Relaxed structures from a DFT study of the step O-H* + HfCl4 → O-HfCl3* + HCl on hydroxylated α-Al2O3(0001), with 15.3 bridging OH per nm²

They can include metastable forms, forms that only their symmetry keeps from distorting, and reference structures, such as a clean host or a free molecule. Many lattices were held, and may come from another functional. Learned potentials proposed many of the starting structures, and made any amorphous part.

A slab (49 Al, 21 H and 84 O atoms), relaxed in r2SCAN+rVV10 with the first 35 atoms held:
154
Lattice="12.5758 0 0 -6.2879 10.891 0 0 0 17" pbc="T T F"
Al 0.001 0 4.75
Al 8.085 1.556 4.75
Al 3.594 3.112 4.75
Al -0.897 4.668 4.75
Al 7.187 6.224 4.75
Al 2.696 7.78 4.75
Al -1.796 9.335 4.75
O 11.002 0.59 4.887
O 1.299 1.069 4.887
O 3.871 1.453 4.887
O 6.511 2.146 4.887
O 9.383 2.625 4.887
O -0.621 3.009 4.887
O 2.019 3.702 4.887
O 4.892 4.181 4.887
O 7.464 4.565 4.887
O -2.472 5.258 4.887
O 0.401 5.737 4.887
O 2.972 6.121 4.887
O 5.612 6.814 4.887
O -4.091 7.293 4.887
O -1.519 7.677 4.887
O 1.121 8.369 4.887
O 3.994 8.848 4.887
O 6.565 9.233 4.887
O -3.37 9.925 4.887
O -0.498 10.404 4.887
O 2.074 10.789 4.887
Al 5.391 1.038 5.752
Al 0.899 2.594 5.752
Al 8.984 4.149 5.752
Al 4.492 5.705 5.752
Al 0.001 7.261 5.752
Al -4.491 8.817 5.752
Al 3.594 10.373 5.752
Al 2.695 0.519 6.029
Al 10.78 2.075 6.029
Al 6.289 3.631 6.029
Al 1.797 5.187 6.028
Al -2.694 6.743 6.029
Al 5.39 8.298 6.029
Al 0.899 9.854 6.029
O 4.276 0.066 7.029
O 6.788 0.559 7.027
O 9.599 0.932 7.027
O -0.216 1.622 7.029
O 2.296 2.114 7.027
O 5.107 2.488 7.027
O 7.869 3.178 7.029
O 10.381 3.671 7.026
O 0.616 4.044 7.027
O 3.377 4.734 7.029
O 5.889 5.226 7.027
O 8.7 5.6 7.027
O -1.114 6.29 7.029
O 1.398 6.782 7.026
O 4.209 7.156 7.027
O 6.97 7.846 7.029
O -3.093 8.338 7.027
O -0.282 8.711 7.027
O 2.479 9.401 7.029
O 4.991 9.894 7.027
O -4.774 10.267 7.027
Al 8.086 1.555 7.899
Al 3.595 3.11 7.899
Al -0.897 4.666 7.899
Al 7.187 6.222 7.899
Al 2.696 7.778 7.899
Al -1.795 9.334 7.899
Al -6.287 10.89 7.899
Al 5.388 1.038 8.357
Al 0.896 2.594 8.357
Al 8.98 4.15 8.357
Al 4.489 5.705 8.357
Al -0.002 7.261 8.356
Al -4.494 8.817 8.357
Al 3.591 10.373 8.357
O 8.36 0.121 9.209
O 11.186 0.478 9.214
O 1.112 0.964 9.212
O 3.868 1.677 9.209
O 6.695 2.034 9.214
O 9.196 2.519 9.212
O -0.623 3.233 9.209
O 2.203 3.589 9.213
O 4.705 4.075 9.212
O 7.461 4.789 9.209
O -2.288 5.145 9.213
O 0.213 5.631 9.212
O 2.97 6.345 9.209
O 5.797 6.701 9.214
O 8.298 7.187 9.212
O -1.521 7.901 9.209
O 1.306 8.257 9.213
O 3.807 8.743 9.212
O 6.563 9.457 9.209
O -3.186 9.813 9.214
O -0.685 10.299 9.212
Al 2.696 0.517 10.133
Al 10.78 2.073 10.133
Al 6.289 3.629 10.133
Al 1.797 5.185 10.132
Al -2.693 6.741 10.132
Al 5.391 8.297 10.133
Al 0.9 9.852 10.132
Al 12.554 0.02 10.467
Al 8.062 1.576 10.467
Al 3.57 3.132 10.466
Al -0.921 4.687 10.466
Al 7.165 6.243 10.467
Al 2.673 7.799 10.466
Al -1.818 9.356 10.466
O 9.604 1.098 11.311
O 5.112 2.655 11.312
O 0.621 4.21 11.311
O 8.706 5.766 11.311
O 4.215 7.322 11.312
O -0.277 8.878 11.311
O -4.768 10.434 11.312
O 6.939 0.442 11.355
H 4.823 0.601 11.393
O -0.423 1.541 11.373
O 2.447 1.998 11.355
H 0.332 2.156 11.393
O 7.662 3.097 11.373
O -2.044 3.553 11.355
H 8.417 3.712 11.392
O 3.17 4.653 11.373
O 6.04 5.11 11.355
H 3.924 5.268 11.393
O -1.321 6.209 11.373
O 1.549 6.665 11.354
H -0.566 6.823 11.392
O 6.764 7.765 11.373
O -2.942 8.222 11.354
H 7.518 8.38 11.392
O 2.272 9.32 11.373
O 5.142 9.777 11.355
H 3.026 9.935 11.393
O -2.219 10.877 11.373
H 7.341 0.153 12.178
H 9.772 1.359 12.217
H 2.85 1.709 12.178
H 5.279 2.916 12.218
H -1.641 3.265 12.178
H 0.789 4.471 12.217
H 6.442 4.822 12.178
H 8.874 6.027 12.217
H 1.952 6.377 12.178
H 4.382 7.583 12.217
H -2.539 7.933 12.178
H -0.109 9.138 12.217
H 5.545 9.488 12.178
H -4.601 10.696 12.217

A slab (49 Al, 21 H and 84 O atoms), relaxed in rev-vdW-DF2 with the first 35 atoms held:
154
Lattice="12.5758 0 0 -6.2879 10.891 0 0 0 17" pbc="T T F"
Al 0.001 0 4.75
Al 8.085 1.556 4.75
Al 3.594 3.112 4.75
Al -0.897 4.668 4.75
Al 7.187 6.224 4.75
Al 2.696 7.78 4.75
Al -1.796 9.335 4.75
O 11.002 0.59 4.887
O 1.299 1.069 4.887
O 3.871 1.453 4.887
O 6.511 2.146 4.887
O 9.383 2.625 4.887
O -0.621 3.009 4.887
O 2.019 3.702 4.887
O 4.892 4.181 4.887
O 7.464 4.565 4.887
O -2.472 5.258 4.887
O 0.401 5.737 4.887
O 2.972 6.121 4.887
O 5.612 6.814 4.887
O -4.091 7.293 4.887
O -1.519 7.677 4.887
O 1.121 8.369 4.887
O 3.994 8.848 4.887
O 6.565 9.233 4.887
O -3.37 9.925 4.887
O -0.498 10.404 4.887
O 2.074 10.789 4.887
Al 5.391 1.038 5.752
Al 0.899 2.594 5.752
Al 8.984 4.149 5.752
Al 4.492 5.705 5.752
Al 0.001 7.261 5.752
Al -4.491 8.817 5.752
Al 3.594 10.373 5.752
Al 2.695 0.519 6.051
Al 10.78 2.075 6.051
Al 6.289 3.631 6.051
Al 1.797 5.187 6.051
Al -2.694 6.743 6.051
Al 5.39 8.298 6.051
Al 0.899 9.854 6.051
O 6.788 0.557 7.048
O 9.6 0.933 7.049
O 2.297 2.113 7.048
O 5.108 2.49 7.049
O 10.381 3.669 7.048
O 0.617 4.045 7.049
O 5.89 5.224 7.048
O 8.701 5.601 7.049
O 1.399 6.78 7.048
O 4.21 7.157 7.049
O -3.093 8.336 7.048
O -0.282 8.713 7.049
O 4.992 9.892 7.048
O -4.773 10.269 7.049
O 4.273 0.067 7.05
O -0.218 1.622 7.05
O 7.866 3.178 7.051
O 3.375 4.734 7.05
O -1.116 6.29 7.05
O 6.968 7.846 7.051
O 2.477 9.402 7.051
Al 8.086 1.554 7.931
Al 3.594 3.11 7.931
Al -0.897 4.666 7.931
Al 7.187 6.223 7.931
Al 2.696 7.778 7.932
Al -1.795 9.334 7.931
Al -6.287 10.89 7.931
Al 5.387 1.038 8.389
Al 0.895 2.594 8.389
Al 8.98 4.15 8.389
Al 4.489 5.705 8.389
Al -0.003 7.261 8.389
Al -4.494 8.817 8.389
Al 3.59 10.373 8.389
O 8.358 0.12 9.254
O 11.185 0.479 9.258
O 1.114 0.964 9.257
O 3.867 1.676 9.254
O 6.694 2.035 9.258
O 9.198 2.52 9.257
O -0.625 3.232 9.254
O 2.202 3.591 9.258
O 4.707 4.075 9.257
O 7.46 4.788 9.254
O -2.289 5.147 9.258
O 0.215 5.631 9.257
O 2.969 6.343 9.254
O 5.795 6.703 9.258
O 8.3 7.187 9.257
O -1.523 7.899 9.254
O 1.304 8.258 9.259
O 3.808 8.743 9.257
O 6.562 9.455 9.254
O -3.187 9.814 9.258
O -0.683 10.299 9.257
Al 2.697 0.517 10.186
Al 10.781 2.073 10.186
Al 6.29 3.629 10.187
Al 1.798 5.185 10.187
Al -2.693 6.741 10.186
Al 5.391 8.297 10.186
Al 0.9 9.852 10.186
Al 12.553 0.021 10.527
Al 8.062 1.577 10.528
Al 3.57 3.132 10.527
Al -0.921 4.688 10.527
Al 7.163 6.244 10.528
Al 2.672 7.8 10.528
Al -1.819 9.355 10.527
O 6.927 0.443 11.425
O 9.607 1.082 11.377
O -0.417 1.549 11.443
O 2.435 1.999 11.425
O 5.116 2.638 11.378
O 7.668 3.104 11.444
O 10.519 3.555 11.425
O 0.624 4.194 11.378
O 3.177 4.661 11.443
O 6.028 5.111 11.425
O 8.709 5.749 11.377
O -1.315 6.217 11.443
O 1.537 6.666 11.425
O 4.218 7.305 11.377
O 6.769 7.772 11.444
O -2.955 8.223 11.424
O -0.274 8.862 11.378
O 2.278 9.328 11.444
O 5.13 9.778 11.425
O -4.765 10.417 11.377
O -2.212 10.884 11.443
H 4.841 0.615 11.461
H 0.348 2.171 11.462
H 8.433 3.726 11.463
H 3.942 5.283 11.462
H -0.55 6.838 11.462
H 7.534 8.394 11.463
H 3.043 9.95 11.462
H 7.341 0.146 12.252
H 9.777 1.353 12.291
H 2.85 1.702 12.252
H 5.284 2.91 12.291
H -1.642 3.258 12.252
H 0.793 4.465 12.291
H 6.443 4.814 12.253
H 8.878 6.02 12.291
H 1.952 6.369 12.252
H 4.387 7.576 12.291
H -2.541 7.926 12.252
H -0.105 9.133 12.291
H 5.545 9.482 12.252
H -4.597 10.688 12.291

A slab (49 Al, 21 H and 84 O atoms), relaxed in PBEsol with the first 35 atoms held:
154
Lattice="12.5758 0 0 -6.2879 10.891 0 0 0 17" pbc="T T F"
Al 0.001 0 4.75
Al 8.085 1.556 4.75
Al 3.594 3.112 4.75
Al -0.897 4.668 4.75
Al 7.187 6.224 4.75
Al 2.696 7.78 4.75
Al -1.796 9.335 4.75
O 11.002 0.59 4.887
O 1.299 1.069 4.887
O 3.871 1.453 4.887
O 6.511 2.146 4.887
O 9.383 2.625 4.887
O -0.621 3.009 4.887
O 2.019 3.702 4.887
O 4.892 4.181 4.887
O 7.464 4.565 4.887
O -2.472 5.258 4.887
O 0.401 5.737 4.887
O 2.972 6.121 4.887
O 5.612 6.814 4.887
O -4.091 7.293 4.887
O -1.519 7.677 4.887
O 1.121 8.369 4.887
O 3.994 8.848 4.887
O 6.565 9.233 4.887
O -3.37 9.925 4.887
O -0.498 10.404 4.887
O 2.074 10.789 4.887
Al 5.391 1.038 5.752
Al 0.899 2.594 5.752
Al 8.984 4.149 5.752
Al 4.492 5.705 5.752
Al 0.001 7.261 5.752
Al -4.491 8.817 5.752
Al 3.594 10.373 5.752
Al 2.695 0.519 6.043
Al 10.78 2.075 6.043
Al 6.289 3.631 6.043
Al 1.797 5.187 6.043
Al -2.694 6.743 6.043
Al 5.391 8.299 6.043
Al 0.899 9.854 6.043
O 4.274 0.068 7.041
O 6.787 0.557 7.039
O 9.601 0.932 7.039
O -0.217 1.623 7.041
O 2.295 2.113 7.038
O 5.109 2.488 7.039
O 7.867 3.179 7.041
O 10.38 3.669 7.038
O 0.618 4.044 7.039
O 3.376 4.735 7.041
O 5.889 5.224 7.039
O 8.702 5.6 7.039
O -1.116 6.291 7.041
O 1.397 6.78 7.038
O 4.211 7.156 7.039
O 6.969 7.847 7.041
O -3.094 8.336 7.038
O -0.28 8.712 7.039
O 2.478 9.403 7.041
O 4.99 9.892 7.038
O -4.772 10.268 7.039
Al 8.086 1.554 7.916
Al 3.595 3.11 7.916
Al -0.897 4.666 7.916
Al 7.188 6.222 7.916
Al 2.697 7.777 7.916
Al -1.795 9.334 7.916
Al -6.286 10.889 7.916
Al 5.387 1.038 8.373
Al 0.895 2.594 8.374
Al 8.98 4.15 8.373
Al 4.489 5.705 8.373
Al -0.003 7.261 8.373
Al -4.494 8.817 8.374
Al 3.59 10.373 8.374
O 8.36 0.122 9.233
O 11.186 0.477 9.239
O 1.111 0.964 9.236
O 3.868 1.678 9.233
O 6.695 2.033 9.239
O 9.196 2.519 9.236
O -0.624 3.234 9.233
O 2.203 3.589 9.239
O 4.705 4.075 9.237
O 7.461 4.79 9.233
O -2.288 5.145 9.239
O 0.213 5.631 9.236
O 2.97 6.345 9.232
O 5.797 6.701 9.239
O 8.298 7.187 9.236
O -1.521 7.902 9.232
O 1.305 8.256 9.239
O 3.807 8.743 9.236
O 6.563 9.457 9.233
O -3.186 9.813 9.239
O -0.685 10.299 9.236
Al 2.696 0.518 10.159
Al 10.78 2.073 10.159
Al 6.289 3.629 10.159
Al 1.797 5.185 10.158
Al -2.694 6.741 10.158
Al 5.391 8.297 10.158
Al 0.9 9.852 10.158
Al 12.552 0.021 10.502
Al 8.06 1.577 10.503
Al 3.569 3.133 10.502
Al -0.923 4.688 10.502
Al 7.163 6.244 10.502
Al 2.671 7.8 10.502
Al -1.82 9.356 10.502
O 9.608 1.081 11.348
O 5.116 2.639 11.349
O 0.624 4.194 11.348
O 8.71 5.749 11.348
O 4.218 7.306 11.349
O -0.273 8.861 11.347
O -4.765 10.418 11.348
O 6.935 0.436 11.401
H 4.842 0.62 11.42
O -0.418 1.551 11.414
O 2.443 1.992 11.401
H 0.349 2.175 11.422
O 7.666 3.107 11.415
O -2.049 3.548 11.4
H 8.434 3.73 11.424
O 3.176 4.664 11.413
O 6.037 5.104 11.401
H 3.943 5.288 11.42
O -1.317 6.218 11.414
O 1.544 6.66 11.399
H -0.55 6.842 11.424
O 6.768 7.775 11.414
O -2.947 8.216 11.4
H 7.536 8.398 11.422
O 2.276 9.329 11.414
O 5.138 9.771 11.4
H 3.044 9.953 11.424
O -2.213 10.888 11.413
H 7.395 0.109 12.194
H 2.903 1.666 12.193
H -1.59 3.222 12.193
H 6.496 4.777 12.194
H 2.002 6.333 12.193
H -2.487 7.889 12.194
H 5.597 9.445 12.193
H 9.776 1.382 12.252
H 5.284 2.942 12.253
H 0.793 4.496 12.252
H 8.878 6.051 12.252
H 4.386 7.609 12.252
H -0.104 9.162 12.251
H -4.597 10.72 12.252

A slab (49 Al, 3 Cl, 20 H, 1 Hf and 84 O atoms), relaxed in r2SCAN+rVV10 with the first 35 atoms held:
157
Lattice="12.5758 0 0 -6.2879 10.891 0 0 0 19" pbc="T T F"
Al 0.001 0 4.75
Al 8.085 1.556 4.75
Al 3.594 3.112 4.75
Al -0.897 4.668 4.75
Al 7.187 6.224 4.75
Al 2.696 7.78 4.75
Al -1.796 9.335 4.75
O 11.002 0.59 4.887
O 1.299 1.069 4.887
O 3.871 1.453 4.887
O 6.511 2.146 4.887
O 9.383 2.625 4.887
O -0.621 3.009 4.887
O 2.019 3.702 4.887
O 4.892 4.181 4.887
O 7.464 4.565 4.887
O -2.472 5.258 4.887
O 0.401 5.737 4.887
O 2.972 6.121 4.887
O 5.612 6.814 4.887
O -4.091 7.293 4.887
O -1.519 7.677 4.887
O 1.121 8.369 4.887
O 3.994 8.848 4.887
O 6.565 9.233 4.887
O -3.37 9.925 4.887
O -0.498 10.404 4.887
O 2.074 10.789 4.887
Al 5.391 1.038 5.752
Al 0.899 2.594 5.752
Al 8.984 4.149 5.752
Al 4.492 5.705 5.752
Al 0.001 7.261 5.752
Al -4.491 8.817 5.752
Al 3.594 10.373 5.752
Al 2.695 0.516 6.029
Al 10.78 2.074 6.03
Al 6.291 3.631 6.029
Al 1.796 5.187 6.025
Al -2.695 6.744 6.028
Al 5.392 8.299 6.031
Al 0.899 9.857 6.029
O 4.277 0.069 7.029
O 6.789 0.562 7.028
O 9.6 0.933 7.027
O -0.214 1.62 7.03
O 2.297 2.114 7.024
O 5.111 2.491 7.027
O 7.871 3.179 7.032
O 10.382 3.668 7.027
O 0.615 4.044 7.028
O 3.378 4.733 7.029
O 5.889 5.223 7.029
O 8.701 5.598 7.029
O -1.117 6.292 7.024
O 1.398 6.785 7.026
O 4.206 7.153 7.028
O 6.972 7.844 7.027
O -3.093 8.338 7.024
O -0.284 8.714 7.029
O 2.476 9.404 7.029
O 4.991 9.893 7.027
O -4.774 10.265 7.025
Al 8.09 1.557 7.905
Al 3.6 3.106 7.885
Al -0.906 4.667 7.893
Al 7.19 6.223 7.901
Al 2.695 7.787 7.897
Al -1.803 9.339 7.903
Al -6.284 10.883 7.906
Al -0.014 7.282 8.346
Al 5.395 1.036 8.363
Al 0.894 2.574 8.351
Al 8.982 4.15 8.367
Al 4.498 5.709 8.353
Al -4.491 8.814 8.362
Al 3.596 10.377 8.361
O 8.365 0.13 9.208
O 11.191 0.478 9.215
O 1.118 0.951 9.206
O 3.868 1.676 9.203
O 6.696 2.04 9.219
O 9.206 2.524 9.221
O -0.606 3.231 9.217
O 2.208 3.594 9.197
O 4.691 4.08 9.229
O 7.46 4.789 9.217
O -2.279 5.138 9.22
O 0.202 5.64 9.181
O 2.959 6.336 9.208
O 5.801 6.704 9.202
O 8.305 7.181 9.213
O -1.525 7.9 9.209
O 1.305 8.253 9.222
O 3.808 8.735 9.202
O 6.565 9.451 9.212
O -3.18 9.809 9.211
O -0.675 10.296 9.212
Al 1.762 5.183 9.999
Al -2.692 6.732 10.147
Al 0.914 9.87 10.14
Al 2.701 0.501 10.151
Al 10.791 2.069 10.152
Al 6.293 3.633 10.157
Al 5.396 8.294 10.151
Al 3.58 3.105 10.443
Al 12.559 0.009 10.477
Al 8.072 1.589 10.478
Al -0.875 4.656 10.472
Al 7.16 6.244 10.465
Al 2.699 7.815 10.472
Al -1.795 9.34 10.47
O 9.611 1.112 11.32
O 2.424 2.015 11.293
O 5.098 2.677 11.319
O 6.005 5.128 11.335
O 8.69 5.771 11.34
O -1.275 6.219 11.284
O 4.22 7.31 11.272
O -2.941 8.222 11.347
O -0.242 8.875 11.321
O 5.128 9.776 11.338
O -4.764 10.436 11.322
O 6.94 0.456 11.352
H 4.815 0.594 11.417
O -0.409 1.535 11.369
H 0.361 2.128 11.41
O 7.656 3.106 11.377
O -1.992 3.549 11.381
H 8.394 3.737 11.429
O 0.683 4.342 11.376
O 3.164 4.691 11.389
H 3.951 5.286 11.409
O 1.557 6.687 11.41
H 0.651 7.072 11.386
O 6.767 7.763 11.366
H 7.51 8.39 11.393
O 2.281 9.332 11.355
H 3.043 9.936 11.404
O -2.215 10.86 11.366
H 7.308 0.185 12.198
H 9.778 1.343 12.235
H 2.571 1.885 12.236
H -1.6 3.261 12.211
H 6.288 4.903 12.225
H 8.754 6.076 12.247
H -1.349 6.181 12.244
H 4.318 7.346 12.23
H -2.655 8.063 12.249
H -0.106 9.146 12.232
H 5.419 9.498 12.21
H -4.599 10.675 12.236
H 5.261 2.831 12.25
Hf 1.659 5.051 12.946
Cl 3.43 6.286 14.082
Cl 1.948 3.023 14.189
Cl -0.208 5.971 14.164

A slab (49 Al, 3 Cl, 20 H, 1 Hf and 84 O atoms), relaxed in rev-vdW-DF2 with the first 35 atoms held:
157
Lattice="12.5758 0 0 -6.2879 10.891 0 0 0 19" pbc="T T F"
Al 0.001 0 4.75
Al 8.085 1.556 4.75
Al 3.594 3.112 4.75
Al -0.897 4.668 4.75
Al 7.187 6.224 4.75
Al 2.696 7.78 4.75
Al -1.796 9.335 4.75
O 11.002 0.59 4.887
O 1.299 1.069 4.887
O 3.871 1.453 4.887
O 6.511 2.146 4.887
O 9.383 2.625 4.887
O -0.621 3.009 4.887
O 2.019 3.702 4.887
O 4.892 4.181 4.887
O 7.464 4.565 4.887
O -2.472 5.258 4.887
O 0.401 5.737 4.887
O 2.972 6.121 4.887
O 5.612 6.814 4.887
O -4.091 7.293 4.887
O -1.519 7.677 4.887
O 1.121 8.369 4.887
O 3.994 8.848 4.887
O 6.565 9.233 4.887
O -3.37 9.925 4.887
O -0.498 10.404 4.887
O 2.074 10.789 4.887
Al 5.391 1.038 5.752
Al 0.899 2.594 5.752
Al 8.984 4.149 5.752
Al 4.492 5.705 5.752
Al 0.001 7.261 5.752
Al -4.491 8.817 5.752
Al 3.594 10.373 5.752
Al 1.796 5.187 6.047
Al 2.695 0.516 6.051
Al 10.78 2.074 6.052
Al 6.291 3.631 6.051
Al -2.695 6.744 6.051
Al 5.392 8.299 6.053
Al 0.899 9.857 6.051
O 6.79 0.56 7.049
O 9.602 0.935 7.049
O 2.297 2.112 7.046
O 5.113 2.492 7.05
O 10.382 3.666 7.049
O 0.617 4.045 7.049
O -1.119 6.293 7.046
O 1.398 6.783 7.048
O 4.207 7.154 7.049
O 6.97 7.844 7.049
O -3.092 8.336 7.047
O 4.992 9.891 7.048
O -4.772 10.266 7.047
O 4.275 0.07 7.051
O -0.216 1.62 7.051
O 7.868 3.18 7.054
O 3.375 4.734 7.051
O 5.889 5.221 7.051
O 8.703 5.599 7.051
O -0.283 8.715 7.05
O 2.475 9.405 7.05
Al 8.09 1.557 7.937
Al 3.6 3.106 7.916
Al -0.906 4.667 7.924
Al 7.19 6.222 7.933
Al 2.695 7.786 7.928
Al -1.803 9.339 7.934
Al -6.284 10.883 7.937
Al 5.395 1.036 8.395
Al 0.894 2.574 8.384
Al 8.981 4.151 8.399
Al 4.497 5.708 8.385
Al -0.014 7.282 8.378
Al -4.491 8.814 8.395
Al 3.596 10.376 8.393
O 1.12 0.95 9.25
O 3.866 1.675 9.247
O 2.206 3.597 9.241
O 0.202 5.64 9.225
O 5.8 6.705 9.246
O 3.81 8.735 9.246
O 8.364 0.129 9.252
O 11.19 0.479 9.259
O 6.695 2.042 9.265
O 9.208 2.524 9.265
O -0.608 3.229 9.26
O 4.694 4.081 9.273
O 7.458 4.787 9.262
O -2.281 5.139 9.266
O 2.958 6.336 9.25
O 8.307 7.18 9.259
O -1.526 7.898 9.255
O 1.305 8.256 9.265
O 6.564 9.449 9.257
O -3.181 9.811 9.256
O -0.673 10.295 9.257
Al 1.762 5.187 10.059
Al 2.702 0.502 10.205
Al 10.791 2.068 10.205
Al 6.292 3.632 10.212
Al -2.692 6.73 10.202
Al 5.395 8.293 10.205
Al 0.915 9.87 10.193
Al 12.558 0.009 10.537
Al 8.072 1.59 10.539
Al 3.576 3.109 10.502
Al -0.876 4.654 10.53
Al 7.159 6.245 10.525
Al 2.697 7.814 10.532
Al -1.796 9.342 10.53
O 4.221 7.292 11.339
O 6.927 0.457 11.422
O 9.614 1.097 11.388
O -0.401 1.543 11.438
O 2.405 2.02 11.356
O 5.097 2.659 11.386
O 7.661 3.113 11.449
O 0.685 4.328 11.448
O 5.992 5.128 11.406
O 8.692 5.754 11.41
O -1.263 6.227 11.352
H 0.622 7.079 11.447
O 6.773 7.771 11.437
O -2.953 8.223 11.417
O -0.238 8.861 11.39
O 2.288 9.339 11.425
O 5.114 9.777 11.408
O -4.761 10.421 11.389
O -2.21 10.868 11.436
H 4.828 0.611 11.487
H 0.384 2.136 11.469
O -2.005 3.551 11.451
H 8.407 3.754 11.501
O 3.173 4.703 11.459
H 3.966 5.314 11.47
O 1.541 6.687 11.473
H 7.526 8.406 11.46
H 3.062 9.948 11.471
H 7.311 0.179 12.271
H 9.779 1.347 12.309
H 2.566 1.893 12.31
H 5.255 2.837 12.325
H -1.595 3.254 12.282
H 6.296 4.895 12.299
H 8.751 6.077 12.322
H -1.352 6.165 12.322
H 4.304 7.357 12.31
H -2.652 8.061 12.325
H -0.101 9.15 12.305
H 5.422 9.49 12.283
H -4.595 10.675 12.31
Hf 1.659 5.049 13.026
Cl 3.384 6.358 14.166
Cl 2.034 3.025 14.27
Cl -0.246 5.904 14.251

A slab (49 Al, 3 Cl, 20 H, 1 Hf and 84 O atoms), relaxed in PBEsol with the first 35 atoms held:
157
Lattice="12.5758 0 0 -6.2879 10.891 0 0 0 19" pbc="T T F"
Al 0.001 0 4.75
Al 8.085 1.556 4.75
Al 3.594 3.112 4.75
Al -0.897 4.668 4.75
Al 7.187 6.224 4.75
Al 2.696 7.78 4.75
Al -1.796 9.335 4.75
O 11.002 0.59 4.887
O 1.299 1.069 4.887
O 3.871 1.453 4.887
O 6.511 2.146 4.887
O 9.383 2.625 4.887
O -0.621 3.009 4.887
O 2.019 3.702 4.887
O 4.892 4.181 4.887
O 7.464 4.565 4.887
O -2.472 5.258 4.887
O 0.401 5.737 4.887
O 2.972 6.121 4.887
O 5.612 6.814 4.887
O -4.091 7.293 4.887
O -1.519 7.677 4.887
O 1.121 8.369 4.887
O 3.994 8.848 4.887
O 6.565 9.233 4.887
O -3.37 9.925 4.887
O -0.498 10.404 4.887
O 2.074 10.789 4.887
Al 5.391 1.038 5.752
Al 0.899 2.594 5.752
Al 8.984 4.149 5.752
Al 4.492 5.705 5.752
Al 0.001 7.261 5.752
Al -4.491 8.817 5.752
Al 3.594 10.373 5.752
Al 2.695 0.516 6.044
Al 10.78 2.074 6.044
Al 6.291 3.631 6.043
Al 1.796 5.187 6.039
Al -2.695 6.744 6.043
Al 5.391 8.299 6.045
Al 0.899 9.857 6.043
O 4.275 0.071 7.042
O 6.788 0.56 7.04
O 9.602 0.934 7.039
O -0.215 1.621 7.042
O 2.296 2.112 7.037
O 5.112 2.491 7.041
O 7.869 3.181 7.044
O 10.381 3.666 7.039
O 0.618 4.044 7.039
O 3.376 4.736 7.041
O 5.888 5.221 7.041
O 8.704 5.598 7.042
O -1.119 6.294 7.037
O 1.396 6.783 7.038
O 4.208 7.153 7.04
O 6.971 7.845 7.04
O -3.094 8.335 7.037
O -0.284 8.714 7.04
O 2.476 9.406 7.041
O 4.991 9.89 7.039
O -4.771 10.265 7.038
Al 8.089 1.557 7.921
Al 3.599 3.106 7.902
Al -0.905 4.666 7.909
Al 7.19 6.222 7.918
Al 2.694 7.786 7.913
Al -1.803 9.338 7.92
Al -6.283 10.883 7.923
Al 5.393 1.037 8.38
Al 0.896 2.573 8.369
Al 8.982 4.151 8.384
Al 4.497 5.709 8.37
Al -0.015 7.281 8.363
Al -4.491 8.813 8.381
Al 3.596 10.375 8.377
O 8.366 0.132 9.23
O 11.191 0.476 9.24
O 1.119 0.949 9.231
O 3.863 1.677 9.23
O 6.695 2.04 9.245
O 9.206 2.524 9.244
O -0.607 3.23 9.237
O 2.207 3.597 9.221
O 7.458 4.789 9.24
O -2.279 5.137 9.25
O 0.2 5.639 9.205
O 2.957 6.338 9.229
O 5.799 6.704 9.228
O 8.307 7.179 9.239
O -1.526 7.898 9.236
O 1.305 8.256 9.243
O 3.81 8.733 9.227
O 6.564 9.45 9.237
O -3.18 9.809 9.237
O -0.675 10.295 9.235
O 4.691 4.081 9.253
Al 1.762 5.189 10.032
Al 2.701 0.501 10.187
Al 10.792 2.067 10.177
Al 6.29 3.632 10.183
Al -2.692 6.729 10.182
Al 5.394 8.291 10.184
Al 0.915 9.872 10.163
Al 12.557 0.006 10.511
Al 8.071 1.592 10.512
Al 3.574 3.109 10.477
Al -0.876 4.653 10.504
Al 7.158 6.246 10.498
Al 2.696 7.818 10.505
Al -1.795 9.341 10.503
O 2.403 2.021 11.332
O -1.263 6.223 11.328
O 4.217 7.291 11.312
O 6.936 0.453 11.396
H 4.828 0.616 11.444
O 9.614 1.097 11.358
O -0.399 1.543 11.406
H 0.396 2.128 11.414
O 5.098 2.659 11.353
O 7.657 3.117 11.418
O -1.996 3.541 11.424
O 0.687 4.333 11.419
O 3.172 4.708 11.426
O 5.994 5.125 11.376
H 3.966 5.324 11.43
O 8.689 5.753 11.38
O 1.54 6.691 11.44
H 0.619 7.085 11.408
O 6.771 7.771 11.409
O -2.948 8.218 11.391
H 7.526 8.409 11.42
O -0.236 8.862 11.358
O 2.286 9.345 11.394
O 5.114 9.773 11.379
H 3.065 9.954 11.428
O -4.761 10.415 11.359
O -2.21 10.867 11.404
H 8.402 3.765 11.457
H 7.365 0.146 12.214
H -1.546 3.221 12.227
H 5.446 9.462 12.237
H 9.78 1.377 12.27
H 2.538 1.932 12.296
H 5.262 2.845 12.288
H 6.33 4.867 12.251
H 8.752 6.098 12.284
H -1.307 6.161 12.304
H 4.279 7.331 12.288
H -2.612 8.04 12.283
H -0.094 9.178 12.263
H -4.588 10.682 12.274
Hf 1.665 5.064 12.977
Cl 3.362 6.391 14.11
Cl 2.07 3.058 14.22
Cl -0.237 5.897 14.198
